Relaxed surfaces of BaRh2B2 (Fddd)

Miller indices refer to the conventional cell with roughly a = 6.3 Å, b = 9.6 Å, c = 10.8 Å. A slab's termination, or an adsorbate's site, needn't be the most stable one. Unless it was free, the lattice is the bulk crystal's, which may come from another functional.

A (111) slab with H added as an adsorbate (B8Ba4HRh8), relaxed in RPBE with the first 11 atoms held:
21
Lattice="5.7447 0 0 -1.7229 6.0595 0 0 0 24.0984" pbc="T T F"
Ba 4.432 1.374 6.415
B 2.856 3.97 7.291
Rh 1.468 2.497 7.427
B 1.727 0.581 8.18
Rh -1.358 4.932 8.298
Rh 1.487 5.116 8.413
B 0.076 3.387 8.64
Rh 0.258 1.394 9.655
B 3.017 5.783 9.782
Ba 3.176 2.563 10.206
Ba 0.269 4.982 11.392
B 0.444 1.749 11.831
Rh 4.906 0.089 11.973
B 3.406 4.185 12.981
Rh 2.002 2.477 13.172
Rh 4.831 2.634 13.297
B 3.463 0.92 13.406
B 0.632 3.604 14.271
Rh 1.987 5.081 14.259
Ba 0.811 0.217 15.229
H 1.825 5.771 15.79

A (111) slab with H added as an adsorbate (B8Ba4HRh8), relaxed in RPBE with the first 11 atoms held:
21
Lattice="5.7447 0 0 -1.7229 6.0595 0 0 0 24.0984" pbc="T T F"
Ba 4.432 1.374 6.415
B 2.856 3.97 7.291
Rh 1.468 2.497 7.427
B 1.727 0.581 8.18
Rh -1.358 4.932 8.298
Rh 1.487 5.116 8.413
B 0.076 3.387 8.64
Rh 0.258 1.394 9.655
B 3.017 5.783 9.782
Ba 3.176 2.563 10.206
Ba 0.269 4.982 11.392
B 0.438 1.755 11.829
Rh 4.898 0.096 11.974
B 3.409 4.182 12.939
Rh 1.989 2.458 13.173
Rh 4.82 2.642 13.306
B 3.452 0.943 13.444
Rh 2.016 5.079 14.18
B 0.615 3.602 14.307
Ba 0.735 0.226 15.129
H 0.954 4.265 15.462

A (111) slab with N added as an adsorbate (B8Ba4NRh8), relaxed in RPBE with the first 11 atoms held:
21
Lattice="5.7447 0 0 -1.7229 6.0595 0 0 0 24.0984" pbc="T T F"
Ba 4.432 1.374 6.415
B 2.856 3.97 7.291
Rh 1.468 2.497 7.427
B 1.727 0.581 8.18
Rh -1.358 4.932 8.298
Rh 1.487 5.116 8.413
B 0.076 3.387 8.64
Rh 0.258 1.394 9.655
B 3.017 5.783 9.782
Ba 3.176 2.563 10.206
Ba 0.269 4.982 11.392
B 0.424 1.768 11.808
Rh 4.929 0.054 11.895
B 3.313 4.153 12.978
Rh 1.907 2.42 13.186
Rh 4.752 2.568 13.209
B 3.45 0.917 13.314
Rh 1.957 5.134 14.14
B 0.317 3.539 14.507
Ba 0.594 0.192 15.346
N 0.653 4.301 15.576

A (111) slab with N added as an adsorbate (B8Ba4NRh8), relaxed in RPBE with the first 11 atoms held:
21
Lattice="5.7447 0 0 -1.7229 6.0595 0 0 0 24.0984" pbc="T T F"
Ba 4.432 1.374 6.415
B 2.856 3.97 7.291
Rh 1.468 2.497 7.427
B 1.727 0.581 8.18
Rh -1.358 4.932 8.298
Rh 1.487 5.116 8.413
B 0.076 3.387 8.64
Rh 0.258 1.394 9.655
B 3.017 5.783 9.782
Ba 3.176 2.563 10.206
Ba 0.269 4.982 11.392
B 0.428 1.758 11.81
Rh 4.895 0.071 11.882
B 3.343 0.974 13.216
Rh 4.786 2.419 13.205
Rh 1.918 2.525 13.215
B 3.492 4.381 13.278
N -1.037 4.332 14.071
Rh 1.867 5.293 14.205
B 0.297 3.999 14.328
Ba 0.686 0.651 15.341
